Relaxed structures: Pmmn Cu3Al(100) on Pmmn Cu3Ge(100)

1 cell of Cu3Al(100) on 1 of Cu3Ge(100), with [001] along [001]; the film is strained by +2.4% and +0.5% in the plane and −0.6% along its normal. The learned potential PET-MAD placed the film on the substrate, for up to three pairs of terminations. DFT then relaxed up to 6 Å on each side of the interface, with the rest of the substrate held and the rest of the film rigid, and the same atoms of each slab alone.

The interface (6 Al, 36 Cu and 6 Ge atoms), relaxed in r2SCAN+rVV10:
48
Lattice="4.5194 0 0 0 5.2182 0 0 0 36" pbc="T T F"
Ge 3.746 2.613 6.568
Cu 3.767 0.004 6.702
Cu 1.512 1.326 6.714
Cu 1.51 3.897 6.715
Ge 0.799 0.003 8.735
Cu 3.017 1.333 8.768
Cu 0.712 2.611 8.779
Cu 3.018 3.891 8.767
Cu 3.786 0 10.819
Cu 1.521 1.298 10.822
Cu 1.52 3.921 10.822
Ge 3.74 2.609 10.851
Ge 0.797 0.001 12.896
Cu 3.004 1.311 12.906
Cu 0.749 2.61 12.92
Cu 3.003 3.907 12.906
Cu 3.79 0 14.981
Cu 1.528 1.292 14.983
Ge 3.721 2.61 14.99
Cu 1.526 3.927 14.983
Ge 0.778 0.001 17.086
Cu 3.004 1.325 17.062
Cu 0.747 2.61 17.069
Cu 3.004 3.895 17.062
Cu 3.758 0.001 19.128
Cu 1.507 1.304 19.132
Cu 1.508 3.916 19.132
Al 3.749 2.61 19.157
Al 0.761 0.001 21.202
Cu 3.02 1.303 21.188
Cu 0.783 2.61 21.185
Cu 3.02 3.917 21.188
Al 3.768 2.61 23.244
Cu 3.756 0.001 23.254
Cu 1.515 1.304 23.25
Cu 1.515 3.916 23.25
Al 0.774 0.002 25.308
Cu 3.021 1.309 25.31
Cu 0.767 2.61 25.313
Cu 3.022 3.911 25.309
Cu 3.784 0 27.355
Cu 1.517 1.297 27.364
Al 3.771 2.611 27.375
Cu 1.518 3.924 27.363
Cu 3.027 1.304 29.414
Cu 0.768 2.61 29.413
Cu 3.027 3.916 29.415
Al 0.764 0.002 29.502

The strained slab of Pmmn Cu3Al(100) alone (6 Al and 18 Cu atoms), relaxed in r2SCAN+rVV10:
24
Lattice="4.5194 0 0 0 5.2182 0 0 0 24" pbc="T T F"
Al 3.763 2.61 6.787
Cu 3.753 0.001 6.876
Cu 1.494 1.308 6.866
Cu 1.494 3.911 6.866
Al 0.757 0.001 8.912
Cu 3.007 1.32 8.909
Cu 0.747 2.61 8.932
Cu 3.007 3.9 8.909
Cu 3.737 0.001 10.964
Cu 1.498 1.302 10.97
Al 3.75 2.61 10.977
Cu 1.497 3.918 10.97
Al 0.763 0.002 13.027
Cu 3.01 1.309 13.029
Cu 0.756 2.61 13.032
Cu 3.01 3.911 13.028
Cu 3.773 0 15.075
Cu 1.505 1.297 15.083
Al 3.759 2.611 15.095
Cu 1.507 3.924 15.082
Cu 3.015 1.304 17.134
Cu 0.757 2.61 17.133
Cu 3.016 3.916 17.134
Al 0.752 0.002 17.221
